Relaxed structures: Ba2InSbO6

In Ba2InSbO6, one In atom in 4 was replaced by Ga, Ge or Hg. All runs used one cell of 40 atoms, in which the atoms and the lattice relaxed.

Ga substituting for In in Ba2InSbO6 (Fm-3m), 1 in 4, relaxed in r2SCAN (VASP):
{"group": "Pm-3m", "cell": {"a": 8.242}, "sites": [["Ba", "8g", 0.2475, 0.2475, 0.2475], ["Ga", "1a", 0, 0, 0], ["In", "3c", 0, 0.5, 0.5], ["O", "6e", 0, 0, 0.2512], ["O", "6f", 0.2591, 0.5, 0.5], ["O", "12h", 0, 0.2393, 0.5], ["Sb", "1b", 0.5, 0.5, 0.5], ["Sb", "3d", 0, 0, 0.5]]}

Ga substituting for In in Ba2InSbO6 (Fm-3m), 1 in 4, relaxed in PBEsol (VASP):
{"group": "Pm-3m", "cell": {"a": 8.22}, "sites": [["Ba", "8g", 0.2475, 0.2475, 0.2475], ["Ga", "1a", 0, 0, 0], ["In", "3c", 0, 0.5, 0.5], ["O", "6e", 0, 0, 0.2503], ["O", "6f", 0.2581, 0.5, 0.5], ["O", "12h", 0, 0.2403, 0.5], ["Sb", "1b", 0.5, 0.5, 0.5], ["Sb", "3d", 0, 0, 0.5]]}

Ge substituting for In in Ba2InSbO6 (Fm-3m), 1 in 4, relaxed in r2SCAN (VASP):
{"group": "Pm-3m", "cell": {"a": 8.268}, "sites": [["Ba", "8g", 0.2489, 0.2489, 0.2489], ["Ge", "1a", 0, 0, 0], ["In", "3c", 0, 0.5, 0.5], ["O", "6e", 0, 0, 0.2449], ["O", "6f", 0.2592, 0.5, 0.5], ["O", "12h", 0, 0.2394, 0.5], ["Sb", "1b", 0.5, 0.5, 0.5], ["Sb", "3d", 0, 0, 0.5]]}

Ge substituting for In in Ba2InSbO6 (Fm-3m), 1 in 4, relaxed in PBEsol (VASP):
{"group": "Pm-3m", "cell": {"a": 8.245}, "sites": [["Ba", "8g", 0.2489, 0.2489, 0.2489], ["Ge", "1a", 0, 0, 0], ["In", "3c", 0, 0.5, 0.5], ["O", "6e", 0, 0, 0.244], ["O", "6f", 0.2581, 0.5, 0.5], ["O", "12h", 0, 0.2405, 0.5], ["Sb", "1b", 0.5, 0.5, 0.5], ["Sb", "3d", 0, 0, 0.5]]}

Hg substituting for In in Ba2InSbO6 (Fm-3m), 1 in 4, spin-polarized, relaxed in r2SCAN (VASP):
40
Lattice="-0.0014 -8.3245 0.013 -0.0037 -0.0129 8.3782 -8.3078 -0.0014 0.0037" pbc="T T T"
O -4.331 -6.325 0.011
O -8.091 -6.11 0.013
O -1.999 -4.339 0.05
O -6.103 -0.21 0.132
O -4.049 -8.322 2.016
O -8.266 -4.159 2.013
Ba -6.239 -6.253 2.111
Ba -2.075 -6.25 2.107
Ba -6.241 -2.093 2.119
Ba -2.076 -2.088 2.113
O -4.207 -4.167 2.191
O -0.141 -0.01 2.249
O -6.307 -8.256 4.084
O -2.167 -4.086 4.145
In -4.16 -8.33 4.2
Sb -0.006 -8.329 4.199
O -0.08 -6.319 4.192
O -4.078 -6.161 4.195
O -6.15 -4.248 4.242
Sb -4.159 -4.167 4.194
In -0.005 -4.167 4.192
O -4.24 -2.173 4.192
O -8.238 -2.016 4.196
O -2.011 -0.079 4.304
O -8.177 -8.325 6.139
O -4.111 -4.168 6.197
Ba -6.241 -6.247 6.275
Ba -2.077 -6.242 6.268
Ba -6.243 -2.084 6.281
Ba -2.079 -2.082 6.277
O -0.052 -4.175 6.374
O -4.269 -0.012 6.372
O -2.214 -8.124 8.256
O -6.318 -3.996 8.338
Sb -4.161 -8.336 8.39
Hg -0.008 -8.335 8.388
In -4.161 -4.174 8.383
Sb -0.007 -4.173 8.381
O -0.227 -2.225 8.375
O -3.986 -2.009 8.377

Hg substituting for In in Ba2InSbO6 (Fm-3m), 1 in 4, spin-polarized, relaxed in PBEsol (VASP):
40
Lattice="-0.0127 -8.2986 0.0323 0.0035 -0.0323 8.368 -8.2766 -0.0127 -0.0035" pbc="T T T"
O -3.878 -2.002 0.017
O -7.962 -6.106 0.089
O -2.002 -4.419 0.094
O -6.083 -0.315 0.181
O -3.983 -8.279 2.037
O -8.204 -4.092 2.021
Ba -6.206 -6.236 2.126
Ba -2.071 -6.247 2.112
Ba -6.218 -2.109 2.138
Ba -2.076 -2.102 2.112
O -4.233 -4.19 2.188
O -0.225 -0.103 2.238
O -6.287 -8.189 4.017
O -0.156 -6.303 4.129
O -2.154 -4.017 4.113
In -4.152 -8.319 4.211
Sb -0.013 -8.313 4.213
O -3.994 -6.165 4.218
Sb -4.145 -4.17 4.195
In -0.007 -4.163 4.197
O -4.297 -2.175 4.172
O -6.136 -4.322 4.277
O -8.135 -2.036 4.261
O -2.004 -0.151 4.373
O -8.066 -8.236 6.152
O -4.058 -4.149 6.202
Ba -6.215 -6.237 6.278
Ba -2.072 -6.23 6.252
Ba -6.219 -2.093 6.278
Ba -2.085 -2.104 6.264
O -0.087 -4.247 6.369
O -4.307 -0.06 6.353
O -2.208 -8.025 8.209
O -6.288 -3.921 8.296
O -0.329 -2.233 8.301
Sb -4.15 -8.335 8.395
Hg -0.012 -8.329 8.397
O -4.412 -6.338 8.373
In -4.144 -4.186 8.379
Sb -0.005 -4.18 8.381
